Relaxed structures from a DFT study of CH2 adsorbed on bare Co(0001)

They can include metastable forms and reference structures, such as a clean host or a free molecule. Learned potentials proposed many of the starting structures, and made any amorphous part.

A slab (CCo64H2, net moment 115.6 μB), relaxed in r2SCAN+rVV10 with the first 32 atoms held:
67
Lattice="9.8533 0 0 -4.9267 8.5332 0 0 0 23" pbc="T T F"
Co 0 1.422 5
Co 2.463 1.422 5
Co 4.927 1.422 5
Co 7.39 1.422 5
Co -1.232 3.555 5
Co 1.232 3.555 5
Co 3.695 3.555 5
Co 6.158 3.555 5
Co -2.463 5.689 5
Co 0 5.689 5
Co 2.463 5.689 5
Co 4.927 5.689 5
Co -3.695 7.822 5
Co -1.232 7.822 5
Co 1.232 7.822 5
Co 3.695 7.822 5
Co 1.232 0.711 7.001
Co 3.695 0.711 7.001
Co 6.158 0.711 7.001
Co 8.622 0.711 7.001
Co 0 2.844 7.001
Co 2.463 2.844 7.001
Co 4.927 2.844 7.001
Co 7.39 2.844 7.001
Co -1.232 4.978 7.001
Co 1.232 4.978 7.001
Co 3.695 4.978 7.001
Co 6.158 4.978 7.001
Co -2.463 7.111 7.001
Co 0 7.111 7.001
Co 2.463 7.111 7.001
Co 4.927 7.111 7.001
Co 1.195 3.575 9.043
Co 3.655 3.575 9.042
Co 4.888 5.706 9.049
Co -0.031 1.436 9.065
Co 2.426 1.428 9.091
Co 4.882 1.435 9.064
Co 7.353 1.436 9.061
Co -1.271 3.569 9.057
Co 6.12 3.569 9.057
Co -2.5 5.72 9.066
Co -0.037 5.705 9.053
Co 2.424 5.707 9.06
Co -3.727 7.845 9.093
Co -1.272 7.843 9.093
Co 1.193 7.837 9.052
Co 3.657 7.838 9.05
Co 6.119 0.735 10.982
Co 8.597 0.734 10.983
Co -0.025 2.856 10.976
Co 2.43 2.877 10.963
Co 4.885 2.853 10.976
Co 7.356 2.86 10.989
Co -1.26 4.986 10.973
Co 1.196 4.992 10.976
Co 3.668 4.992 10.973
Co 6.121 4.987 10.973
Co -0.003 7.123 10.987
Co 2.431 7.134 10.979
Co 4.865 7.126 10.98
Co 1.197 0.737 11.107
Co 3.665 0.73 11.099
Co -2.496 7.102 11.067
C -2.497 8.489 12.431
H -2.52 7.398 12.807
H 2.453 0.508 13.374

A slab (CCo64H2, net moment 115.1 μB), relaxed in r2SCAN+rVV10 with the first 32 atoms held:
67
Lattice="9.8533 0 0 -4.9267 8.5332 0 0 0 23" pbc="T T F"
Co 0 1.422 5
Co 2.463 1.422 5
Co 4.927 1.422 5
Co 7.39 1.422 5
Co -1.232 3.555 5
Co 1.232 3.555 5
Co 3.695 3.555 5
Co 6.158 3.555 5
Co -2.463 5.689 5
Co 0 5.689 5
Co 2.463 5.689 5
Co 4.927 5.689 5
Co -3.695 7.822 5
Co -1.232 7.822 5
Co 1.232 7.822 5
Co 3.695 7.822 5
Co 1.232 0.711 7.001
Co 3.695 0.711 7.001
Co 6.158 0.711 7.001
Co 8.622 0.711 7.001
Co 0 2.844 7.001
Co 2.463 2.844 7.001
Co 4.927 2.844 7.001
Co 7.39 2.844 7.001
Co -1.232 4.978 7.001
Co 1.232 4.978 7.001
Co 3.695 4.978 7.001
Co 6.158 4.978 7.001
Co -2.463 7.111 7.001
Co 0 7.111 7.001
Co 2.463 7.111 7.001
Co 4.927 7.111 7.001
Co -0.036 1.438 9.085
Co 2.421 1.442 9.068
Co 4.888 1.442 9.06
Co 7.355 1.443 9.063
Co -1.265 3.571 9.062
Co 1.189 3.571 9.062
Co 3.655 3.572 9.062
Co 6.119 3.573 9.061
Co -2.506 5.708 9.055
Co -0.04 5.71 9.057
Co 2.428 5.708 9.054
Co 4.888 5.708 9.059
Co -3.737 7.847 9.052
Co -1.272 7.845 9.059
Co 1.194 7.844 9.057
Co 3.662 7.848 9.052
Co 3.662 0.721 10.985
Co 6.126 0.72 10.982
Co -0.034 2.892 11.033
Co 2.453 2.857 10.982
Co 4.893 2.851 10.987
Co 7.334 2.86 10.98
Co -1.265 4.999 10.976
Co 1.201 4.998 10.976
Co 3.656 4.999 10.983
Co 6.13 4.999 10.984
Co -2.498 7.13 10.974
Co -0.031 7.125 10.985
Co 2.436 7.132 10.975
Co 4.895 7.112 10.967
Co 1.227 0.716 11.07
Co 8.559 0.724 11.057
C -0.038 1.43 12.385
H -0.022 2.5 12.794
H -0.07 0.835 13.302

A slab (CCo64H2, net moment 103.3 μB), relaxed in rev-vdW-DF2 with the first 32 atoms held:
67
Lattice="9.8918 0 0 -4.9459 8.5665 0 0 0 23.0897" pbc="T T F"
Co 0 1.428 5.019
Co 2.473 1.428 5.019
Co 4.946 1.428 5.019
Co 7.419 1.428 5.019
Co -1.237 3.569 5.019
Co 1.237 3.569 5.019
Co 3.709 3.569 5.019
Co 6.182 3.569 5.019
Co -2.473 5.711 5.019
Co 0 5.711 5.019
Co 2.473 5.711 5.019
Co 4.946 5.711 5.019
Co -3.709 7.853 5.019
Co -1.237 7.853 5.019
Co 1.237 7.853 5.019
Co 3.709 7.853 5.019
Co 1.237 0.714 7.028
Co 3.709 0.714 7.028
Co 6.182 0.714 7.028
Co 8.656 0.714 7.028
Co 0 2.855 7.028
Co 2.473 2.855 7.028
Co 4.946 2.855 7.028
Co 7.419 2.855 7.028
Co -1.237 4.997 7.028
Co 1.237 4.997 7.028
Co 3.709 4.997 7.028
Co 6.182 4.997 7.028
Co -2.473 7.139 7.028
Co 0 7.139 7.028
Co 2.473 7.139 7.028
Co 4.946 7.139 7.028
Co 0.005 1.426 9.056
Co 2.48 1.42 9.084
Co 4.955 1.425 9.054
Co 7.426 1.424 9.074
Co -1.231 3.566 9.069
Co 1.241 3.567 9.057
Co 3.72 3.567 9.057
Co 6.191 3.567 9.067
Co -2.465 5.714 9.069
Co 0.008 5.706 9.064
Co 2.481 5.707 9.068
Co 4.953 5.707 9.064
Co -3.7 7.854 9.086
Co -1.23 7.854 9.087
Co 1.246 7.852 9.064
Co 3.717 7.852 9.063
Co 6.178 0.711 11.01
Co 8.668 0.711 11.009
Co 0.013 2.844 11.005
Co 4.944 2.843 11.002
Co 2.478 2.874 10.996
Co 7.424 2.85 11.016
Co -1.224 4.987 11.005
Co 1.242 4.992 11.006
Co 3.715 4.991 11.007
Co 6.181 4.987 11.002
Co 0.031 7.128 11.008
Co 2.478 7.136 11.007
Co 4.925 7.129 11.009
Co 1.242 0.707 11.083
Co 3.712 0.709 11.085
Co -2.47 7.118 11.064
C 2.481 0.001 12.411
H -2.45 7.467 12.796
H 2.474 0.566 13.356

A slab (CCo64H2, net moment 105.4 μB), relaxed in vdW-DF2 with the first 32 atoms held:
67
Lattice="10.2031 0 0 -5.1016 8.8362 0 0 0 23.8165" pbc="T T F"
Co 0 1.472 5.178
Co 2.55 1.472 5.178
Co 5.102 1.472 5.178
Co 7.652 1.472 5.178
Co -1.276 3.681 5.178
Co 1.276 3.681 5.178
Co 3.826 3.681 5.178
Co 6.377 3.681 5.178
Co -2.55 5.891 5.178
Co 0 5.891 5.178
Co 2.55 5.891 5.178
Co 5.102 5.891 5.178
Co -3.826 8.1 5.178
Co -1.276 8.1 5.178
Co 1.276 8.1 5.178
Co 3.826 8.1 5.178
Co 1.276 0.736 7.25
Co 3.826 0.736 7.25
Co 6.377 0.736 7.25
Co 8.928 0.736 7.25
Co 0 2.945 7.25
Co 2.55 2.945 7.25
Co 5.102 2.945 7.25
Co 7.652 2.945 7.25
Co -1.276 5.155 7.25
Co 1.276 5.155 7.25
Co 3.826 5.155 7.25
Co 6.377 5.155 7.25
Co -2.55 7.363 7.25
Co 0 7.363 7.25
Co 2.55 7.363 7.25
Co 5.102 7.363 7.25
Co 0.011 1.469 9.347
Co 5.11 1.467 9.345
Co 1.281 3.677 9.341
Co 3.84 3.677 9.34
Co 0.011 5.884 9.349
Co 5.112 5.885 9.348
Co 1.288 8.097 9.348
Co 3.836 8.098 9.348
Co 2.56 1.46 9.382
Co 7.663 1.467 9.364
Co -1.268 3.676 9.358
Co 6.389 3.677 9.356
Co -2.539 5.898 9.364
Co 2.562 5.886 9.356
Co -3.814 8.104 9.381
Co -1.266 8.103 9.383
Co 0.016 2.931 11.349
Co 5.103 2.929 11.345
Co 2.558 2.973 11.329
Co -1.26 5.144 11.348
Co 1.283 5.148 11.349
Co 3.837 5.147 11.349
Co 6.38 5.144 11.346
Co 0.045 7.346 11.346
Co 5.075 7.348 11.343
Co 6.374 0.733 11.353
Co 8.948 0.735 11.353
Co 7.66 2.938 11.362
Co -2.541 7.344 11.413
Co 2.56 7.362 11.351
Co 1.28 0.725 11.462
Co 3.836 0.723 11.458
C 2.559 0.053 12.837
H -2.55 7.851 13.272
H 2.582 0.707 13.712

A slab (CCo64H2, net moment 108.2 μB), relaxed in RPBE with the first 32 atoms held:
67
Lattice="10.0524 0 0 -5.0262 8.7056 0 0 0 23.4646" pbc="T T F"
Co 0 1.451 5.101
Co 2.513 1.451 5.101
Co 5.027 1.451 5.101
Co 7.539 1.451 5.101
Co -1.257 3.627 5.101
Co 1.257 3.627 5.101
Co 3.77 3.627 5.101
Co 6.282 3.627 5.101
Co -2.513 5.804 5.101
Co 0 5.804 5.101
Co 2.513 5.804 5.101
Co 5.026 5.804 5.101
Co -3.77 7.98 5.101
Co -1.257 7.98 5.101
Co 1.257 7.98 5.101
Co 3.77 7.98 5.101
Co 1.257 0.725 7.142
Co 3.77 0.725 7.142
Co 6.282 0.725 7.142
Co 8.796 0.725 7.142
Co 0 2.901 7.142
Co 2.513 2.901 7.142
Co 5.027 2.901 7.142
Co 7.539 2.901 7.142
Co -1.257 5.079 7.142
Co 1.257 5.079 7.142
Co 3.77 5.079 7.142
Co 6.282 5.079 7.142
Co -2.513 7.255 7.142
Co 0 7.255 7.142
Co 2.513 7.255 7.142
Co 5.027 7.255 7.142
Co 2.513 1.443 9.243
Co 5.026 1.449 9.215
Co 7.54 1.449 9.227
Co 0 1.451 9.219
Co -1.259 3.625 9.222
Co 1.254 3.627 9.209
Co 3.772 3.627 9.207
Co 6.284 3.627 9.22
Co -2.512 5.814 9.228
Co 0.001 5.801 9.217
Co 2.514 5.803 9.223
Co 5.026 5.803 9.216
Co -3.767 7.986 9.245
Co -1.257 7.984 9.247
Co 1.259 7.98 9.217
Co 3.769 7.981 9.216
Co 6.275 0.725 11.187
Co 8.805 0.727 11.188
Co 0.007 2.893 11.182
Co 2.512 2.923 11.169
Co 5.019 2.89 11.179
Co 7.539 2.899 11.192
Co -1.25 5.071 11.181
Co 1.258 5.074 11.182
Co 3.772 5.073 11.181
Co 6.279 5.071 11.179
Co 0.032 7.244 11.187
Co 4.998 7.247 11.184
Co 2.515 7.254 11.185
Co 1.262 0.721 11.285
Co 3.764 0.717 11.279
Co -2.511 7.241 11.254
C -2.51 8.699 12.623
H -2.514 7.605 13.011
H 2.534 0.561 13.566
